Relaxed surfaces of AlLi5As2Cs6Se2Te2 (Pma2)

Miller indices refer to the conventional cell with roughly a = 6.7 Å, b = 6.7 Å, c = 24.6 Å. A slab's termination, or an adsorbate's site, needn't be the most stable one. Unless it was free, the lattice is the bulk crystal's, which may come from another functional.

A (001) slab (2 Al, 4 As, 12 Cs, 10 Li, 4 Se and 4 Te atoms), relaxed in r2SCAN+rVV10 with the first 18 atoms held:
36
Lattice="6.6276 0 0 0 6.6851 0 0 0 38.4932" pbc="T T F"
Cs 4.971 1.799 13.811
Cs 1.657 4.886 13.811
Cs 1.657 1.629 16.235
Cs 4.971 5.056 16.235
Se 4.971 1.681 17.615
Se 1.657 5.004 17.615
Li 0 0 18.92
Li 3.314 0 18.92
Li 0 3.343 18.904
Li 3.314 3.343 18.904
Se 1.657 1.667 20.21
Se 4.971 5.018 20.21
Cs 4.971 1.676 21.586
Cs 1.657 5.009 21.586
Cs 1.657 1.672 24.044
Cs 4.971 5.013 24.044
Te 4.971 1.669 25.619
Te 1.657 5.016 25.619
Cs 1.657 1.79 8.176
Cs 4.971 4.895 8.176
As 4.971 1.458 9.734
As 1.657 5.227 9.734
Al 0 0 10.997
Al 3.314 0 10.997
Li 0 3.343 10.997
Li 3.314 3.343 10.997
As 1.657 1.458 12.262
As 4.971 5.227 12.262
Li 0 0 27.18
Li 3.314 0 27.18
Li 0 3.343 27.178
Li 3.314 3.343 27.178
Te 1.657 1.672 28.738
Te 4.971 5.014 28.738
Cs 4.971 1.671 30.31
Cs 1.657 5.014 30.31

A (010) slab (4 Al, 8 As, 24 Cs, 20 Li, 8 Se and 8 Te atoms), relaxed in r2SCAN+rVV10:
72
Lattice="6.6276 0 0 0 24.5785 0 0 0 29.7502" pbc="T T F"
Li 3.268 8.332 8.487
Li 3.34 16.661 8.916
Li 3.323 24.545 8.948
Cs 5.007 11.517 9.541
Cs 5.114 2.695 9.629
Te 4.919 6.706 9.614
Te 1.694 10.009 9.647
Cs 1.606 5.152 9.677
Cs 1.575 21.797 9.691
Cs 1.491 13.994 9.75
Cs 5.097 19.352 9.898
Se 4.855 15.223 10.008
Se 1.743 18.029 9.985
As 1.72 1.283 10.234
As 4.955 23.27 10.24
Li 6.62 8.365 11.277
Li 3.307 8.37 11.429
Li 6.604 16.602 11.571
Al 0.024 24.572 11.621
Li 3.301 16.597 11.701
Al 3.336 24.575 11.718
As 5.024 1.324 13.049
Cs 4.949 5.334 13.107
Te 1.629 6.856 13.114
Te 4.989 9.874 13.096
As 1.647 23.261 13.064
Cs 1.669 11.411 13.151
Se 1.615 15.266 13.206
Se 4.983 17.922 13.233
Cs 1.672 19.325 13.216
Cs 4.934 13.853 13.252
Cs 1.689 2.881 13.384
Cs 4.97 21.701 13.386
Li 0.019 0.005 14.853
Li 3.333 0.005 14.897
Li 3.309 8.368 14.874
Li 6.623 8.368 14.876
Li 3.301 16.593 14.893
Li 6.615 16.593 14.857
Cs 5.003 2.881 16.366
Cs 1.656 21.701 16.364
Cs 1.621 13.853 16.498
Se 4.928 15.266 16.544
Se 1.669 17.922 16.517
Cs 4.986 19.325 16.535
Cs 1.635 5.334 16.643
Te 4.943 6.856 16.636
Cs 4.982 11.411 16.599
As 1.711 1.324 16.702
Te 1.675 9.874 16.654
As 4.961 23.261 16.686
Li 6.615 16.597 18.05
Al 0.022 24.575 18.032
Al 3.337 24.572 18.13
Li 3.29 16.602 18.18
Li 6.62 8.37 18.321
Li 3.306 8.365 18.473
As 5.033 1.283 19.517
As 1.641 23.27 19.51
Se 1.541 15.223 19.742
Se 5.057 18.029 19.765
Cs 1.783 19.352 19.852
Cs 4.805 13.994 20
Cs 1.8 2.695 20.121
Cs 4.92 5.152 20.073
Te 1.605 6.706 20.136
Te 5.007 10.009 20.103
Cs 4.889 21.797 20.059
Cs 1.693 11.517 20.209
Li 0.026 16.661 20.835
Li 0.009 24.545 20.803
Li 6.582 8.332 21.263

A (001) slab (2 Al, 4 As, 12 Cs, 10 Li, 4 Se and 4 Te atoms), relaxed in r2SCAN+rVV10 with the first 18 atoms held:
36
Lattice="6.6276 0 0 0 6.6851 0 0 0 38.5006" pbc="T T F"
Te 1.657 1.684 12.876
Te 4.971 5.001 12.876
Cs 4.971 1.633 14.449
Cs 1.657 5.052 14.449
Cs 1.657 1.799 16.914
Cs 4.971 4.887 16.914
As 4.971 1.455 18.452
As 1.657 5.231 18.452
Al 0 0 19.723
Al 3.314 0 19.723
Li 0 3.343 19.724
Li 3.314 3.343 19.724
As 1.657 1.455 20.993
As 4.971 5.23 20.993
Cs 4.971 1.799 22.535
Cs 1.657 4.886 22.535
Cs 1.657 1.629 24.96
Cs 4.971 5.056 24.96
Cs 1.657 1.672 8.181
Cs 4.971 5.013 8.181
Te 4.971 1.67 9.755
Te 1.657 5.016 9.755
Li 0 0 11.316
Li 3.314 0 11.316
Li 0 3.343 11.316
Li 3.314 3.343 11.316
Se 4.971 1.681 26.342
Se 1.657 5.004 26.342
Li 0 0 27.647
Li 3.314 0 27.647
Li 0 3.343 27.631
Li 3.314 3.343 27.631
Se 1.657 1.668 28.937
Se 4.971 5.018 28.937
Cs 4.971 1.677 30.311
Cs 1.657 5.008 30.311

A (001) slab (4 Al, 8 As, 24 Cs, 20 Li, 8 Se and 8 Te atoms), relaxed in r2SCAN+rVV10 with the first 42 atoms held:
72
Lattice="6.6276 0 0 0 6.6851 0 0 0 63.0717" pbc="T T F"
Li 0 0 18.92
Li 3.314 0 18.92
Li 0 3.343 18.904
Li 3.314 3.343 18.904
Se 1.657 1.667 20.21
Se 4.971 5.018 20.21
Cs 4.971 1.676 21.586
Cs 1.657 5.009 21.586
Cs 1.657 1.672 24.044
Cs 4.971 5.013 24.044
Te 4.971 1.669 25.619
Te 1.657 5.016 25.619
Li 0 0 27.174
Li 3.314 0 27.174
Li 0 3.343 27.174
Li 3.314 3.343 27.174
Te 1.657 1.684 28.73
Te 4.971 5.001 28.73
Cs 4.971 1.633 30.303
Cs 1.657 5.052 30.303
Cs 1.657 1.799 32.768
Cs 4.971 4.887 32.768
As 4.971 1.455 34.306
As 1.657 5.231 34.306
Al 0 0 35.577
Al 3.314 0 35.577
Li 0 3.343 35.578
Li 3.314 3.343 35.578
As 1.657 1.455 36.847
As 4.971 5.23 36.847
Cs 4.971 1.799 38.389
Cs 1.657 4.886 38.389
Cs 1.657 1.629 40.814
Cs 4.971 5.056 40.814
Se 4.971 1.681 42.193
Se 1.657 5.004 42.193
Li 0 0 43.498
Li 3.314 0 43.498
Li 0 3.343 43.483
Li 3.314 3.343 43.483
Se 1.657 1.667 44.788
Se 4.971 5.018 44.788
Cs 1.657 1.79 8.176
Cs 4.971 4.895 8.176
As 4.971 1.458 9.734
As 1.657 5.227 9.734
Al 0 0 10.997
Al 3.314 0 10.997
Li 0 3.343 10.997
Li 3.314 3.343 10.997
As 1.657 1.458 12.262
As 4.971 5.227 12.262
Cs 4.971 1.799 13.811
Cs 1.657 4.886 13.811
Cs 1.657 1.629 16.235
Cs 4.971 5.056 16.235
Se 4.971 1.681 17.615
Se 1.657 5.004 17.615
Cs 4.971 1.676 46.165
Cs 1.657 5.009 46.165
Cs 1.657 1.672 48.623
Cs 4.971 5.013 48.623
Te 4.971 1.669 50.198
Te 1.657 5.016 50.198
Li 0 0 51.758
Li 3.314 0 51.758
Li 0 3.343 51.757
Li 3.314 3.343 51.757
Te 1.657 1.672 53.317
Te 4.971 5.014 53.317
Cs 4.971 1.671 54.888
Cs 1.657 5.014 54.888

A (001) slab (4 Al, 8 As, 24 Cs, 20 Li, 8 Se and 8 Te atoms), relaxed in r2SCAN+rVV10 with the first 42 atoms held:
72
Lattice="6.6276 0 0 0 6.6851 0 0 0 63.0791" pbc="T T F"
As 4.971 1.455 18.452
As 1.657 5.231 18.452
Al 0 0 19.723
Al 3.314 0 19.723
Li 0 3.343 19.724
Li 3.314 3.343 19.724
As 1.657 1.455 20.993
As 4.971 5.23 20.993
Cs 4.971 1.799 22.535
Cs 1.657 4.886 22.535
Cs 1.657 1.629 24.96
Cs 4.971 5.056 24.96
Se 4.971 1.681 26.339
Se 1.657 5.004 26.339
Li 0 0 27.644
Li 3.314 0 27.644
Li 0 3.343 27.628
Li 3.314 3.343 27.628
Se 1.657 1.667 28.934
Se 4.971 5.018 28.934
Cs 4.971 1.676 30.311
Cs 1.657 5.009 30.311
Cs 1.657 1.672 32.768
Cs 4.971 5.013 32.768
Te 4.971 1.669 34.344
Te 1.657 5.016 34.344
Li 0 0 35.899
Li 3.314 0 35.899
Li 0 3.343 35.899
Li 3.314 3.343 35.899
Te 1.657 1.684 37.454
Te 4.971 5.001 37.454
Cs 4.971 1.633 39.027
Cs 1.657 5.052 39.027
Cs 1.657 1.799 41.493
Cs 4.971 4.887 41.493
As 4.971 1.455 43.03
As 1.657 5.231 43.03
Al 0 0 44.301
Al 3.314 0 44.301
Li 0 3.343 44.302
Li 3.314 3.343 44.302
Cs 1.657 1.672 8.181
Cs 4.971 5.013 8.181
Te 4.971 1.67 9.755
Te 1.657 5.016 9.755
Li 0 0 11.316
Li 3.314 0 11.316
Li 0 3.343 11.316
Li 3.314 3.343 11.316
Te 1.657 1.684 12.876
Te 4.971 5.001 12.876
Cs 4.971 1.633 14.449
Cs 1.657 5.052 14.449
Cs 1.657 1.799 16.914
Cs 4.971 4.887 16.914
As 1.657 1.455 45.571
As 4.971 5.23 45.571
Cs 4.971 1.799 47.113
Cs 1.657 4.886 47.113
Cs 1.657 1.629 49.538
Cs 4.971 5.056 49.538
Se 4.971 1.681 50.921
Se 1.657 5.004 50.921
Li 0 0 52.226
Li 3.314 0 52.226
Li 0 3.343 52.209
Li 3.314 3.343 52.209
Se 1.657 1.668 53.516
Se 4.971 5.018 53.516
Cs 4.971 1.677 54.889
Cs 1.657 5.008 54.889
